Relaxed structures: amorphous SiO2/HfO2 with an oxide layer of 50% Mg and 50% Pm

Each slab has the added oxide between SiO2 below and HfO2 above. Learned potentials melted, quenched and relaxed it. DFT then relaxed only its middle, for up to 12 steps.

A slab (Hf24Mg4O106Pm4Si24), relaxed in r2SCAN:
162
Lattice="10.5 0 0 0 10.5 0 0 0 29" pbc="T T F"
O 0.8 4.905 5.508
O 2.121 7.28 5.492
O 3.674 9.359 5.798
O 4.831 1.484 5.902
O 0.813 2.128 5.854
O 10.127 7.461 5.863
O 3.021 3.514 5.969
Si 0.868 6.426 6.076
O 6.137 9.443 6.133
Si 1.425 3.586 6.257
O 0.05 10.174 6.266
Si 4.831 10.38 6.376
Si 3.241 7.932 6.464
O 5.405 4.219 6.642
O 4.287 6.705 6.649
Si 4.372 2.923 6.657
Si 9.913 8.779 6.817
O 6.742 6.724 6.885
Si 0.687 0.964 7.003
O 8.355 8.876 7.047
Si 6.857 8.357 7.129
Si 5.452 5.758 7.255
O 2.126 0.716 7.746
O 1.055 6.288 7.695
O 1.073 3.748 7.832
O 2.691 8.242 7.982
O 4.603 10.493 7.968
O 10.264 1.556 8.227
O 4.023 2.496 8.201
O 0.096 8.623 8.279
Si 3.498 0.993 8.598
Si 1.317 7.613 8.585
O 6.269 8.581 8.615
O 5.309 5.519 8.862
Si 0.381 2.865 8.986
O 7.723 4.839 9.467
O 10 3.949 9.821
O 4.275 7.858 9.986
Si 6.253 5.125 10.072
Si 5.861 8.006 10.075
O 3.549 0.757 10.167
O 1.65 7.503 10.161
O 1.252 2.304 10.272
Si 8.961 4.953 10.512
O 7.732 1.107 10.571
O 6.433 6.618 10.73
O 9.554 6.467 10.763
O 5.564 3.945 10.932
O 9.251 9.204 10.88
Si 3.05 7.739 11.004
O 6.303 9.028 11.255
Si 8.736 0.207 11.375
Mg 6.181 1.991 11.363
Si 3.462 0.267 11.724
Si 9.559 7.807 11.717
Si 0.917 1.877 11.818
O 3.04 9.189 11.772
O 10.061 0.993 11.92
O 8.332 4.44 11.916
O 3.201 6.502 12.028
Mg 4.258 4.759 12.344
O 4.845 0.751 12.413
O 2.174 1.03 12.36
O 8.23 7.714 12.73
Si 7.086 8.875 12.663
O 0.245 7.989 12.79
O 7.937 10.291 12.822
O 0.608 3.057 12.925
Si 7.223 4.254 13.106
O 6.782 2.666 13.17
O 6.001 5.317 13.179
O 3.121 3.745 13.502
Mg 1.883 7.085 13.526
Si 1.626 3.882 14.005
O 6.195 8.792 13.978
O 1.177 5.436 14.185
Mg 5.266 7.005 14.207
O 3.535 7.942 14.313
Pm 6.095 0.751 14.514
O 8.141 4.41 14.467
Pm 9.735 8.863 14.923
Pm 9.421 2.478 15.056
O 8.389 0.275 15.476
O 1.008 3.359 15.452
O 1.117 7.758 15.529
O 1.079 10.42 15.631
O 5.428 5.789 15.703
Hf 2.756 8.973 15.721
O 4.209 0.216 15.843
O 8.905 7.014 16.051
O 7.313 2.397 16.151
Hf 7.078 4.489 16.214
Pm 0.717 5.648 16.456
O 9.114 4.371 17.048
O 3.415 7.569 17.093
O 7.107 8.537 17.332
O 5.524 3.875 17.387
Si 7.981 7.154 17.366
Hf 0.879 0.523 17.517
Hf 8.087 0.593 17.485
O 9.856 1.856 17.503
O 2.822 4.948 17.479
Hf 4.649 5.924 17.548
O 9.733 9.675 17.469
O 6.89 5.992 17.632
O 2.615 9.83 17.723
O 6.089 0.298 17.839
Hf 4.092 0.765 17.809
O 2.335 1.953 17.849
O 8.877 7.112 18.702
O 7.805 2.129 18.921
Hf 9.388 3.527 18.873
O 1.16 7.508 18.921
Hf 2.776 3.617 18.959
Hf 2.962 8.32 19.035
O 4.861 7.459 19.066
Hf 6.187 9.058 19.052
O 4.446 2.208 19.221
Hf 6.157 3.277 19.175
Hf 10.012 8.626 19.182
O 0.824 4.202 19.286
O 4.471 4.798 19.532
O 8.025 9.886 19.512
O 4.36 9.966 19.503
O 0.835 10.232 19.528
O 7.855 4.569 19.595
O 2.685 3.571 21.175
O 6.182 3.573 21.177
O 9.684 3.568 21.179
O 2.684 8.819 21.191
O 6.182 8.821 21.191
O 9.683 8.817 21.189
O 2.684 0.846 21.378
O 6.187 0.846 21.381
O 9.685 0.84 21.383
O 2.684 6.098 21.376
O 6.189 6.098 21.381
O 9.686 6.096 21.377
Hf 0.935 4.983 21.661
Hf 4.435 4.986 21.661
Hf 7.937 4.983 21.664
Hf 0.936 10.231 21.674
Hf 4.435 10.233 21.674
Hf 7.933 10.231 21.676
Hf 2.686 2.322 22.76
Hf 6.185 2.321 22.762
Hf 9.686 2.317 22.763
Hf 2.685 7.564 22.77
Hf 6.187 7.566 22.772
Hf 9.687 7.564 22.77
O 0.938 3.612 23.132
O 4.431 3.614 23.132
O 7.931 3.61 23.134
O 0.935 8.859 23.146
O 4.434 8.859 23.146
O 7.93 8.857 23.148
O 0.935 1.173 23.193
O 4.435 1.174 23.191
O 7.935 1.172 23.196
O 0.934 6.417 23.192
O 4.435 6.418 23.19
O 7.94 6.417 23.195

A slab (Hf24Mg4O106Pm4Si24), relaxed in r2SCAN:
162
Lattice="10.5 0 0 0 10.5 0 0 0 29" pbc="T T F"
O 8.537 1.519 5.363
O 7.627 9.33 5.4
O 7.318 6.586 5.465
O 8.149 4.062 5.638
O 9.685 7.836 5.595
O 0.241 3.421 5.706
O 1.026 5.926 5.87
Si 9.214 2.897 6.022
O 5.529 4.662 6.01
Si 8.112 7.9 6.03
Si 7.677 0.293 6.094
Si 7.079 5.138 6.2
O 2.837 4.144 6.257
Si 0.442 7.311 6.448
O 6.146 0.677 6.527
Si 1.261 4.443 6.507
O 1.574 8.473 6.714
Si 4.309 4.074 6.936
O 4.557 2.524 7.248
O 8.451 0.153 7.512
O 9.367 2.627 7.62
O 7.882 7.853 7.651
Si 5.653 1.527 7.847
O 7.405 5.312 7.792
O 10.353 6.924 7.899
O 3.285 7.091 8.012
O 0.984 4.418 8.127
Si 2.449 8.462 8.098
Si 8.473 1.536 8.38
O 4.376 4.827 8.37
O 3.362 9.729 8.445
O 7.002 2.208 8.45
Si 7.291 6.694 8.64
O 5.745 7.101 8.788
Si 0.34 5.677 8.893
Si 4.351 6.326 8.946
O 5.058 0.853 9.166
O 1.51 8.299 9.406
O 9.528 5.163 9.67
Si 3.883 10.476 9.793
O 8.87 1.393 9.916
O 1.555 5.799 10.02
O 7.715 6.817 10.185
O 10.102 9.698 10.193
O 2.756 0.819 10.572
O 4.244 6.461 10.582
O 1.812 3.232 10.72
Si 0.582 8.517 10.739
Mg 6.154 7.78 10.947
O 4.652 9.482 10.863
Si 9.581 0.461 11.005
Si 1.513 4.725 11.245
Si 9.334 5.84 11.151
O 10.049 7.303 11.16
Si 1.85 1.8 11.501
O 0.278 1.352 11.654
O 0.097 4.949 11.968
O 1.431 8.948 11.977
O 8.178 5.298 12.132
Si 4.108 5.972 12.152
O 8.561 10.494 12.168
O 2.767 5.036 12.295
O 5.722 0.913 12.368
O 5.577 5.328 12.417
Si 5.124 9.87 12.451
O 6.17 8.659 12.698
O 2.235 2.017 13.039
Si 6.999 4.845 13.134
O 3.854 7.186 13.142
O 6.991 3.203 13.215
O 3.941 9.867 13.518
Si 6.299 1.776 13.632
Mg 2.348 8.566 13.558
Si 8.605 10.28 13.786
Mg 0.41 2.357 13.944
O 9.855 0.663 14.325
O 7.334 0.698 14.38
Mg 2.286 5.304 14.379
O 8.667 8.811 14.41
O 7.262 5.724 14.464
O 1.395 7.013 14.565
O 0.675 4.218 14.738
O 5.275 1.993 14.828
O 4.281 5.206 14.914
Pm 5.459 7.218 14.882
Pm 3.17 1.021 15.01
Pm 9.632 6.747 15.102
O 1.835 9.582 15.265
O 1.098 1.787 15.692
Hf 0.104 10.343 16.12
O 3.984 8.29 16.359
Hf 1.997 7.656 16.468
O 0.081 8.323 16.588
O 3.095 2.996 16.741
Hf 1.015 3.631 16.651
O 2.326 5.538 16.745
Pm 6.572 1.175 16.807
Hf 4.31 4.662 16.772
O 4.165 0.534 17.078
O 9.678 2.999 17.189
O 9.764 5.866 17.179
O 5.468 6.263 17.241
O 5.784 3.3 17.335
O 8.761 10.273 17.271
O 1.109 0.309 17.752
Hf 4.221 9.246 18.207
O 6.258 9.882 18.232
Hf 3.075 1.708 18.424
O 2.258 8.236 18.387
O 1.357 2.819 18.634
O 7.728 1.842 18.882
O 7.648 7.681 18.934
Hf 9.203 6.236 18.979
Hf 8.126 9.733 19.028
Hf 9.846 2.624 19.062
O 7.489 5.012 19.137
Hf 5.984 6.43 19.194
Hf 6.302 3.225 19.295
Hf 1.069 9.609 19.317
O 2.972 10.433 19.367
O 4.752 1.858 19.473
O 4.876 4.731 19.648
O 9.99 8.241 19.64
O 4.801 8.001 19.684
O 9.942 0.656 19.753
O 9.952 4.534 19.773
O 0.882 2.822 21.407
O 6.129 2.826 21.386
O 0.88 6.326 21.41
O 6.127 6.331 21.389
O 0.881 9.829 21.408
O 6.127 9.837 21.384
O 3.6 2.829 21.59
O 8.854 2.823 21.594
O 3.598 6.33 21.586
O 8.855 6.327 21.597
O 3.598 9.83 21.588
O 8.854 9.826 21.592
Hf 4.717 1.08 21.869
Hf 9.972 1.075 21.889
Hf 4.716 4.58 21.87
Hf 9.969 4.575 21.891
Hf 4.715 8.081 21.867
Hf 9.97 8.078 21.891
Hf 2.136 2.826 22.989
Hf 7.377 2.825 22.975
Hf 2.137 6.327 22.989
Hf 7.378 6.328 22.976
Hf 2.136 9.828 22.989
Hf 7.378 9.829 22.973
O 6.085 1.084 23.345
O 6.084 4.582 23.343
O 6.085 8.087 23.338
O 0.841 1.079 23.366
O 3.286 1.077 23.406
O 8.527 1.074 23.408
O 0.84 4.577 23.366
O 3.284 4.579 23.404
O 8.524 4.575 23.407
O 0.841 8.079 23.366
O 3.285 8.078 23.405
O 8.525 8.078 23.409

A slab (Hf24Mg4O106Pm4Si24), relaxed in r2SCAN:
162
Lattice="10.5 0 0 0 10.5 0 0 0 28" pbc="T T F"
O 0.289 7.352 5.38
O 8.168 8.371 5.379
O 7.539 0.433 5.539
O 5.524 9.154 5.51
O 8.546 5.795 5.588
O 2.95 8.216 5.585
O 7.878 3.098 5.914
Si 9.219 7.242 5.913
Si 7.068 9.426 5.98
O 3.415 0.221 6.241
Si 4.06 9.236 6.24
O 9.895 1.526 6.307
O 10.325 4.081 6.285
Si 1.636 7.568 6.307
Si 8.265 1.59 6.416
O 1.94 2.366 6.434
Si 8.732 4.411 6.407
Si 0.412 2.685 6.85
O 2.099 6.208 7.079
Si 2.875 1.327 7.285
O 9.375 7.399 7.531
O 1.203 8.597 7.496
O 7.112 9.356 7.612
O 4.313 8.902 7.791
O 4.19 2.051 7.93
O 7.849 1.303 7.994
O 8.316 4.594 7.951
O 9.588 9.929 8.244
Si 10.303 8.498 8.294
O 1.874 0.763 8.475
O 0.317 2.795 8.479
O 5.764 4.244 8.48
O 3.12 4.274 8.505
Si 2.657 5.803 8.554
Si 8.041 10.284 8.58
Si 4.426 3.384 8.833
O 3.954 6.67 9.01
Si 7.233 4.405 9.152
Si 4.451 8.178 9.229
Si 0.977 1.719 9.558
O 1.496 5.87 9.661
O 0.176 8.107 9.811
O 5.939 8.234 9.812
O 7.509 5.768 9.968
O 7.491 10.27 10.073
O 7.242 3.249 10.299
O 10.104 1.35 10.441
O 4.456 3.12 10.404
O 3.562 8.715 10.504
O 2.096 1.944 10.687
Si 0.735 6.862 10.679
Si 6.968 8.936 10.841
Mg 4.094 1.307 11.035
O 8.269 7.991 10.966
Si 8.341 6.393 11.188
O 9.961 6.088 11.334
Mg 4.065 4.534 11.713
Si 6.706 2.809 11.796
O 1.791 7.317 11.818
Si 3.387 7.698 11.831
O 4.363 6.43 11.94
Si 9.496 1.44 11.957
O 5.84 1.472 12.001
O 6.456 9.185 12.331
O 8.228 2.496 12.431
O 8.989 0.028 12.494
Mg 1.923 2.231 12.639
O 2.379 4.261 12.641
O 7.737 5.966 12.586
O 5.786 3.871 12.715
O 3.441 0.793 12.77
O 0.059 2.067 13.013
O 3.758 8.582 13.139
O 1.56 9.786 13.594
Hf 7.884 9.364 13.731
Si 3.153 9.985 13.661
Pm 5.861 6.017 14.043
O 9.807 8.359 13.957
Si 2.329 4.27 14.274
Pm 9.251 6.113 14.355
Pm 4.924 2.025 14.47
O 2.752 2.679 14.49
O 7.323 7.693 14.638
Si 0.43 9.312 14.628
Pm 9.103 2.23 14.818
O 0.815 4.718 14.838
O 7.304 0.411 14.949
O 7.535 4.701 14.939
O 3.601 5.105 14.91
O 3.867 10.32 15.08
O 10.165 0.141 15.178
O 1.051 8.775 16.03
O 5.326 3.581 16.539
O 9.349 3.632 16.643
O 5.439 6.203 16.737
O 9.441 6.313 16.685
O 5.436 1.119 16.757
Mg 7.113 4.781 16.831
O 2.104 3.591 16.874
O 2.07 6.165 16.929
O 8.973 1.176 16.987
Hf 3.78 4.877 17.049
Hf 7.238 10.487 16.999
O 2.007 0.683 17.101
Hf 0.45 4.827 17.078
Hf 3.875 10.3 17.139
Hf 0.092 10.242 17.24
O 8.681 9.11 17.346
O 5.814 9.131 17.399
O 3.525 8.618 18.113
Hf 5.43 7.4 18.313
Hf 9.158 7.41 18.314
Hf 2.054 2.292 18.418
Hf 5.538 2.469 18.359
Hf 9.051 2.554 18.442
O 7.273 3.575 18.425
Hf 1.953 7.449 18.407
O 0.372 8.696 18.56
O 0.351 3.521 18.693
O 3.823 3.509 18.663
O 7.3 6.601 18.747
O 3.87 0.959 18.845
O 7.182 0.972 18.816
O 3.801 6.189 18.847
O 0.224 1.011 18.886
O 0.276 6.136 18.861
O 2.037 2.144 20.517
O 5.533 2.141 20.516
O 9.037 2.139 20.516
O 2.029 7.392 20.512
O 5.536 7.39 20.513
O 9.038 7.389 20.514
O 2.035 4.866 20.707
O 5.536 4.864 20.707
O 9.036 4.861 20.703
O 2.036 10.118 20.708
O 5.536 10.114 20.705
O 9.036 10.114 20.704
Hf 0.287 0.734 20.999
Hf 3.787 0.735 21
Hf 7.287 0.732 20.998
Hf 0.285 5.983 20.995
Hf 3.785 5.982 20.995
Hf 7.287 5.981 20.996
Hf 2.035 3.398 22.1
Hf 5.535 3.396 22.099
Hf 9.036 3.397 22.098
Hf 2.034 8.646 22.096
Hf 5.535 8.647 22.095
Hf 9.036 8.646 22.096
O 0.286 2.106 22.471
O 3.787 2.107 22.472
O 7.285 2.105 22.467
O 0.283 4.548 22.525
O 3.785 4.548 22.525
O 7.287 4.547 22.526
O 0.285 7.355 22.469
O 3.782 7.356 22.463
O 7.287 7.355 22.466
O 0.284 9.797 22.525
O 3.786 9.797 22.525
O 7.285 9.796 22.524

A slab (Hf24Mg4O106Pm4Si24), relaxed in r2SCAN:
162
Lattice="10.5 0 0 0 10.5 0 0 0 29" pbc="T T F"
O 8.62 4.161 5.454
O 5.714 4.137 5.646
O 0.747 5.16 5.612
O 2.702 7.331 5.739
O 5.277 7.773 5.926
O 3.892 2.138 6.074
Si 7.195 4.681 6.124
O 7.341 6.293 6.063
Si 10.064 4.243 6.273
Si 2.022 5.938 6.329
O 3.81 9.864 6.251
O 3.202 4.806 6.362
Si 4.367 3.67 6.496
Si 3.845 8.242 6.493
O 0.061 2.708 6.622
O 7.486 8.92 6.712
Si 6.628 7.547 6.779
O 9.301 0.423 6.892
Si 3.911 0.792 7.032
Si 8.727 9.537 7.543
O 9.757 8.275 7.625
Si 9.943 1.676 7.747
O 7.202 4.192 7.662
O 9.688 4.899 7.725
O 1.394 6.51 7.711
O 2.667 0.768 8.042
O 5.21 1.019 8.028
O 4.679 3.568 8.086
O 3.847 7.892 8.097
O 6.277 7.185 8.346
Si 0.535 7.675 8.432
Si 8.517 4.153 8.582
O 8.979 2.593 8.698
O 1.433 8.998 8.675
O 0.371 0.977 8.878
Si 5.148 2.332 9.014
O 8.257 10.079 8.993
Si 1.675 0.043 9.079
Si 4.896 7.31 9.204
O 4.272 5.951 9.776
O 0.169 7.118 9.917
O 3.868 2.071 10.006
O 6.385 2.512 10.005
O 8.277 4.807 10.021
O 5.238 8.258 10.437
Si 8.07 10.31 10.574
O 1.966 0.081 10.655
O 8.384 1.391 10.912
O 6.432 10.453 10.907
O 1.998 5.621 11.155
Si 3.628 5.564 11.202
Mg 10.185 2.167 11.288
Si 1.051 6.967 11.278
O 2.184 8.133 11.355
O 8.817 9.248 11.472
Si 6.813 2.005 11.579
Si 3.817 2.509 11.554
O 4.06 4.099 11.63
Si 8.419 4.626 11.648
Si 5.532 9.261 11.646
O 9.914 4.019 11.901
Si 2.468 9.621 11.886
O 4.08 9.872 12.11
O 2.395 2.152 12.2
O 7.277 3.528 12.168
O 5.192 1.924 12.271
O 4.293 6.519 12.347
O 8.027 5.892 12.532
O 0.2 6.859 12.629
O 10.1 1.29 13.028
O 6.298 8.881 12.995
O 7.322 1.231 13.068
Pm 8.517 7.911 13.236
O 1.772 9.929 13.29
Mg 0.629 4.936 13.36
Si 8.732 1.467 13.882
Si 4.057 6.112 13.892
Hf 1.61 1.393 13.961
O 2.537 5.547 14.051
Mg 6.796 3.852 14.278
Pm 5.341 0.444 14.358
O 1.177 3.326 14.452
O 5.039 4.95 14.514
O 8.728 2.945 14.599
O 3.405 1.514 14.813
O 4.203 7.36 14.939
O 8.541 0.325 15.042
O 10.341 5.463 15.255
O 6.294 2.254 15.42
O 9.742 8.194 15.385
Pm 1.603 7.122 15.616
O 0.502 1.172 15.662
O 7.124 6.483 15.706
Pm 3.288 3.693 15.762
Hf 10.279 3.393 16.027
Hf 10.14 9.995 16.276
Hf 5.185 6.368 16.525
Hf 8.929 6.458 16.516
O 5.861 10.361 16.61
Hf 7.402 1.288 16.781
O 3.038 5.836 16.816
O 1.374 9.174 16.956
O 8.802 4.574 17.14
O 1.408 3.736 17.167
O 5.15 4.424 17.238
O 9.226 2.179 17.417
O 8.576 10.078 17.478
O 0.558 6.764 17.749
O 5.123 7.776 17.915
O 8.272 7.169 18.243
O 4.38 1.503 18.368
Hf 4.938 10.102 18.388
O 6.918 2.17 18.486
Hf 1.638 5.157 18.605
Hf 5.1 3.285 18.904
Hf 8.52 3.545 18.866
Hf 1.536 8.431 18.882
Hf 8.385 8.855 19.052
O 2.643 6.845 19.291
O 3.215 9.527 19.335
O 3.36 4.328 19.43
O 10.295 4.457 19.449
O 6.774 4.469 19.496
O 10.29 9.365 19.451
O 6.608 9.758 19.461
Mg 4.509 7.058 19.626
O 1.471 3.109 21.101
O 4.969 3.114 21.099
O 8.478 3.109 21.101
O 1.474 8.358 21.109
O 4.973 8.363 21.107
O 8.482 8.357 21.11
O 1.47 0.386 21.304
O 4.971 0.388 21.298
O 8.474 0.384 21.303
O 1.472 5.637 21.302
O 4.974 5.641 21.294
O 8.474 5.637 21.299
Hf 3.223 4.526 21.582
Hf 6.723 4.527 21.582
Hf 10.223 4.524 21.587
Hf 3.22 9.774 21.591
Hf 6.721 9.775 21.591
Hf 10.223 9.772 21.595
Hf 1.47 1.863 22.689
Hf 4.97 1.864 22.683
Hf 8.472 1.861 22.687
Hf 1.474 7.109 22.693
Hf 4.975 7.11 22.689
Hf 8.476 7.108 22.692
O 3.221 0.718 23.113
O 6.719 0.717 23.111
O 10.22 0.716 23.117
O 3.22 3.159 23.057
O 6.72 3.158 23.053
O 10.221 3.157 23.062
O 3.227 5.964 23.11
O 6.723 5.964 23.11
O 10.223 5.962 23.115
O 3.222 8.406 23.065
O 6.725 8.406 23.062
O 10.226 8.405 23.072

A slab (Hf24Mg4O106Pm4Si24), relaxed in r2SCAN:
162
Lattice="10.5 0 0 0 10.5 0 0 0 29" pbc="T T F"
O 6.755 5.609 5.478
O 3.919 6.022 5.468
O 9.316 6.219 5.485
O 10.026 8.776 5.484
O 8.464 3.611 5.652
O 1.366 6.71 5.65
O 8.96 0.891 5.867
Si 8.218 5.173 6.051
Si 10.4 7.28 6.052
O 2.693 2.35 6.165
O 5.055 3.831 6.219
Si 5.292 5.45 6.151
O 0.951 0.298 6.332
Si 9.948 10.167 6.334
Si 2.692 6.386 6.502
Si 8.991 2.382 6.571
Si 4.161 2.634 6.836
O 0.071 2.704 6.843
O 4.995 1.237 6.859
Si 1.38 1.749 6.93
O 3.12 7.67 7.396
O 5.401 6.365 7.518
O 5.299 9.043 7.47
O 2.547 5.173 7.595
O 8.339 5.241 7.67
O 10.437 7.407 7.683
O 9.418 9.768 7.832
O 8.08 2.36 7.925
Si 5.199 0.071 7.985
Si 4.609 7.704 8.053
O 3.86 3.095 8.358
O 1.715 1.569 8.493
O 6.625 0.3 8.693
Si 9.597 8.398 8.682
Si 3.162 4.442 8.923
O 3.906 0.121 8.963
O 8.208 7.57 8.952
Si 8.342 5.941 9.111
Si 7.58 1.488 9.235
Si 2.587 0.739 9.627
O 4.884 7.646 9.634
O 4.327 5.162 9.834
O 9.534 5.17 9.845
O 6.904 5.652 9.845
O 1.937 4.448 9.992
O 10.242 8.68 10.127
O 6.928 2.618 10.209
O 8.505 0.609 10.299
Si 5.469 6.263 10.33
O 1.93 9.905 10.336
O 1.701 7.09 10.44
O 3.007 1.735 10.814
Si 1.181 8.57 10.851
Si 1.745 5.61 11.127
Si 9.332 5.204 11.458
O 8.799 6.693 11.686
Si 8.03 0.125 11.811
Si 7.205 2.94 11.787
O 5.476 6.513 11.909
O 8.489 3.933 11.973
O 0.379 5.075 11.966
O 6.92 9.427 11.993
Si 3.03 1.783 12.45
O 2.69 5.621 12.385
O 7.555 1.513 12.532
O 5.915 3.479 12.538
O 1.221 8.637 12.513
Mg 4.492 4.993 12.665
O 9.235 9.956 12.669
O 1.534 1.54 12.959
O 3.355 3.279 13.005
O 4.311 0.952 13.062
Hf 8.128 7.936 13.053
Mg 0.434 0.107 13.296
Mg 1.606 4.157 13.382
Pm 4.936 9.202 13.577
O 7.688 6.245 13.987
O 9.82 7.66 14.094
Si 0.874 8.119 14.107
Hf 5.07 2.69 14.352
O 5.021 4.661 14.637
O 4.288 7.284 14.583
O 6.855 8.585 14.683
O 0.538 4.104 14.916
O 1.609 6.924 14.889
O 0.949 9.549 14.854
Hf 6.067 6.294 15.093
O 3.968 9.929 15.442
O 3.474 2.123 15.572
Pm 9.52 5.716 15.576
O 6.308 2.102 15.743
Si 3.613 0.686 16.335
Hf 3.157 6.824 16.305
O 7.385 5.508 16.385
Pm 1.413 3.178 16.747
Pm 7.951 9.529 16.714
Mg 1.049 9.617 16.826
O 5.152 6.789 16.984
O 2.708 5.051 17.055
O 9.327 7.71 17.082
O 9.928 0.09 17.257
O 2.26 0.629 17.277
O 10.11 4.402 17.427
O 2.105 8.059 17.511
O 4.706 0.82 17.57
O 5.019 4.018 17.706
Hf 6.181 2.33 17.77
O 7.651 1.004 18.071
Hf 6.354 5.506 18.141
O 7.45 3.705 18.56
O 2.487 2.782 18.978
O 8.111 9.249 19.005
Hf 9.264 0.546 19.08
Hf 3.572 4.517 19.125
Hf 9.265 7.619 19.088
Hf 3.485 1.031 19.221
Hf 9.258 4.318 19.174
O 7.96 6.134 19.195
O 2.564 6.125 19.494
O 3.468 9.526 19.48
O 10.033 2.391 19.59
Hf 2.236 8.018 19.555
O 0.288 9.186 19.634
O 5.089 2.198 19.677
O 5.16 5.742 19.734
O 10.433 6.003 19.73
O 3.858 0.673 21.322
O 9.108 0.679 21.319
O 3.861 4.174 21.322
O 9.111 4.18 21.321
O 3.863 7.679 21.325
O 9.115 7.672 21.322
O 1.133 0.673 21.515
O 6.382 0.675 21.518
O 1.136 4.174 21.517
O 6.386 4.175 21.516
O 1.141 7.673 21.516
O 6.388 7.672 21.518
Hf 0.019 2.424 21.803
Hf 5.268 2.425 21.805
Hf 0.021 5.925 21.806
Hf 5.272 5.924 21.806
Hf 0.021 9.422 21.802
Hf 5.269 9.423 21.807
Hf 2.604 0.672 22.904
Hf 7.853 0.674 22.904
Hf 2.604 4.171 22.906
Hf 7.856 4.174 22.905
Hf 2.607 7.673 22.907
Hf 7.858 7.673 22.906
O 1.455 2.421 23.332
O 3.895 2.423 23.274
O 6.705 2.426 23.333
O 9.146 2.426 23.272
O 1.457 5.924 23.335
O 3.898 5.921 23.275
O 6.708 5.923 23.335
O 9.149 5.924 23.277
O 1.456 9.422 23.331
O 3.898 9.425 23.279
O 6.707 9.422 23.332
O 9.148 9.426 23.27

A slab (Hf24Mg4O106Pm4Si24), relaxed in r2SCAN:
162
Lattice="10.5 0 0 0 10.5 0 0 0 29" pbc="T T F"
O 10.09 9.16 5.443
O 9.346 1.275 5.527
O 10.116 6.56 5.512
O 9.196 4.045 5.659
O 2.081 8.043 5.752
Si 0.441 7.893 6.024
O 7.469 5.895 6.193
Si 9.2 10.285 6.219
Si 9.087 5.543 6.304
O 4.703 9.292 6.343
O 7.614 9.796 6.315
Si 9.341 2.633 6.448
O 5.853 1.203 6.509
O 4.55 5.86 6.5
Si 3.198 8.731 6.824
Si 6.062 10.117 6.854
O 5.995 3.833 6.97
Si 6.083 5.442 6.966
O 0.166 2.857 7.35
O 8.076 2.392 7.428
O 2.293 9.936 7.419
Si 6.465 2.39 7.452
O 10.027 10.475 7.624
Si 3.392 6.002 7.701
O 0.282 7.858 7.666
O 1.754 5.787 7.767
O 9.614 5.577 7.88
O 3.493 7.612 7.977
Si 1.002 10.329 8.318
O 6.267 6.156 8.409
Si 0.398 6.431 8.476
O 6.15 9.936 8.471
O 3.85 4.76 8.67
O 1.461 1.271 8.9
Si 0.568 2.601 8.892
O 6.029 2.026 8.97
O 1.427 3.849 9.431
Si 6.004 0.526 9.689
O 0.986 9.47 9.706
Si 6.68 5.956 9.933
O 9.836 2.373 9.961
Si 2.884 4.364 9.959
O 8.217 6.375 10.083
O 0.205 6.585 10.053
O 6.473 4.422 10.403
O 4.588 0.594 10.505
O 3.649 3.121 10.608
O 7.146 0.093 10.741
O 2.691 5.707 10.835
Mg 8.919 0.749 10.97
Si 9.489 6.102 11.046
O 5.865 6.94 10.954
Si 0.745 9.315 11.312
Si 4.273 1.896 11.432
O 9.814 4.577 11.421
Si 10.085 3.009 11.542
O 9.635 9.472 11.499
O 1.151 2.722 11.85
Si 6.239 3.942 11.94
O 1.464 7.977 11.856
O 5.687 2.428 12.054
O 1.323 0.04 12.235
Si 2.379 6.64 12.192
O 9.178 2.035 12.382
O 9.09 6.825 12.434
Pm 7.608 8.743 12.4
Si 5.245 6.547 12.456
O 5.061 4.924 12.561
O 3.849 7.31 12.571
O 3.339 1.534 12.678
Si 1.72 1.524 12.788
O 7.515 4.135 12.835
O 1.855 5.774 13.373
O 6.401 7.052 13.444
Hf 8.389 5.513 14.062
O 1.238 1.757 14.288
O 7.155 9.376 14.437
O 9.867 4.452 14.838
O 9.514 0.47 14.95
O 3.232 3.631 15.248
O 6.861 5.187 15.232
Mg 2.543 5.56 15.183
Pm 5.375 3.543 15.258
O 8.794 6.944 15.44
Hf 10.084 2.444 15.538
Pm 1.033 9.613 15.463
O 5.73 1.106 15.641
O 3.201 0.195 15.693
Hf 7.691 0.312 15.676
O 1.015 7.251 15.733
Mg 2.483 2.019 15.91
O 4.327 6.182 15.943
Pm 6.445 7.317 16.001
O 8.223 2.385 16.317
Si 4.575 0.336 16.544
Hf 10.233 5.96 16.534
O 0.804 1.235 16.702
O 5.045 9.352 17.058
O 10.473 3.713 17.178
O 8.081 9.757 17.244
O 2.03 5.232 17.275
O 5.12 3.921 17.49
O 8.386 5.273 17.603
O 1.258 9.389 17.639
O 4.346 1.306 17.833
Hf 4.042 5.668 17.85
O 5.615 6.995 18.229
Hf 8.421 3.358 18.28
O 10.442 6.834 18.467
Hf 0.918 0.673 18.689
O 6.971 1.724 18.667
O 9.606 1.605 18.791
O 1.987 2.286 18.759
Hf 1.328 4.086 18.778
O 3.119 7.237 18.857
Hf 8.164 0.135 19.033
Hf 4.753 8.659 18.954
Hf 5.161 2.756 19.06
Hf 1.345 8.1 19.111
Mg 8.794 6.099 19.291
O 6.721 4.031 19.542
O 3.336 4.339 19.467
O 9.914 4.323 19.572
O 6.516 9.515 19.567
O 2.955 9.629 19.557
O 10.12 9.623 19.561
O 4.831 0.547 21.165
O 1.319 0.553 21.16
O 8.331 0.552 21.162
O 1.314 5.8 21.158
O 4.83 5.797 21.159
O 8.318 5.803 21.16
O 4.822 3.271 21.349
O 1.325 8.527 21.347
O 1.32 3.277 21.351
O 8.32 3.276 21.353
O 4.827 8.524 21.352
O 8.326 8.525 21.358
Hf 3.071 4.39 21.639
Hf 6.571 4.394 21.643
Hf 10.069 4.395 21.642
Hf 3.076 9.643 21.644
Hf 6.578 9.643 21.647
Hf 10.075 9.647 21.644
Hf 1.32 1.81 22.743
Hf 4.824 1.809 22.744
Hf 8.323 1.809 22.744
Hf 1.322 7.06 22.738
Hf 4.825 7.057 22.741
Hf 8.324 7.057 22.745
O 3.073 0.518 23.111
O 6.579 0.519 23.116
O 10.076 0.519 23.118
O 3.072 5.767 23.103
O 6.573 5.768 23.117
O 10.069 5.769 23.113
O 3.072 2.959 23.169
O 6.569 2.96 23.173
O 10.07 2.961 23.171
O 3.073 8.207 23.169
O 6.573 8.209 23.174
O 10.078 8.21 23.171
